Relaxed structures: amorphous Si78Zr22 oxide

A learned potential made each cell by melting and quenching, and DFT then relaxed it at 0 K.

A cell of the glass, with its volume free (O66Si26Zr7), relaxed in r2SCAN+rVV10:
99
Lattice="11.1894 0 0 0 11.1894 0 0 0 11.1894" pbc="T T T"
O 6.529 5.221 0.242
O 1.477 4.12 0.287
O 10.741 8.434 0.52
Si 9.172 3.59 0.649
Si 2.282 2.787 0.7
O 4.536 0.669 0.853
Si 7.781 6.063 0.917
O 10.002 10.988 0.96
O 1.366 1.653 1.368
O 8.84 4.97 1.428
Si 10.15 9.516 1.579
Zr 5.544 2.41 1.73
O 9.918 2.665 1.7
O 3.48 3.198 1.764
Zr 4.31 9.821 1.798
O 7.169 6.995 2.042
O 6.271 9.485 2.064
Zr 10.89 1.121 2.175
O 7.336 3.083 2.322
O 8.868 8.904 2.284
Si 7.351 8.48 2.697
O 2.607 10.457 2.787
O 11.176 9.991 2.893
O 5.907 0.944 2.985
O 4.169 8.298 3.169
O 5.322 3.872 3.312
Zr 3.262 4.131 3.743
Si 1.469 9.788 3.704
O 1.32 3.711 3.782
Si 6.888 3.651 3.775
O 8.46 0.269 3.881
O 1.715 8.214 3.984
Si 6.988 0.86 4.24
O 10.982 1.669 4.234
O 3.253 6.02 4.198
Si 3.227 7.637 4.293
O 7.323 8.28 4.306
O 7.548 4.975 4.359
O 10.011 4.162 4.621
Si 0.128 3.217 4.749
O 7.084 2.412 4.798
O 1.127 10.554 5.105
Zr 10.053 11.054 5.184
O 3.794 3.056 5.301
Si 8.88 5.093 5.284
O 9.256 6.651 5.284
O 6.164 0.038 5.36
Si 8.389 8.028 5.516
O 9.444 9.241 5.533
O 3.504 8.069 5.873
O 0.587 3.344 6.299
O 9.056 1.159 6.355
O 3.853 10.792 6.606
Si 4.577 3.147 6.697
O 5.94 4.056 6.704
Si 5.352 0.189 6.75
O 8.527 4.571 6.805
O 7.629 7.877 6.937
Zr 1.923 11.015 7.138
O 5.07 1.726 7.246
O 11.005 11.104 7.17
O 4.889 6.368 7.428
Si 3.799 7.607 7.389
Si 9.849 0.927 7.739
O 3.554 3.959 7.685
Si 7.229 4.162 7.663
O 1.896 1.696 7.771
Si 0.776 2.874 7.841
O 6.411 10.745 7.812
O 2.637 6.59 8.092
Si 3.79 5.431 8.274
O 10.56 2.225 8.366
O 7.353 2.785 8.535
O 4.212 8.742 8.462
O 8.924 0.191 8.791
O 7.046 5.315 8.837
O 0.99 4.125 8.879
Zr 7.867 7.636 8.881
O 2.051 10.004 8.858
Si 7.448 10.787 9.044
O 9.897 7.799 9.086
O 4.233 0.06 9.465
Si 3.506 9.746 9.551
O 7.626 9.37 9.7
O 4.435 5.211 9.764
Si 6.985 2.227 9.997
Si 5.925 5.78 10.026
O 6.14 7.338 9.984
O 6.902 0.638 10.157
Si 0.417 4.593 10.336
Si 4.256 1.237 10.541
O 2.913 2.132 10.541
O 5.42 2.496 10.532
O 0.201 6.181 10.55
O 10.167 3.909 10.596
Si 10.274 7.35 10.576
O 8.696 6.857 10.976
O 7.93 2.846 11.105
O 3.644 9.322 11.118
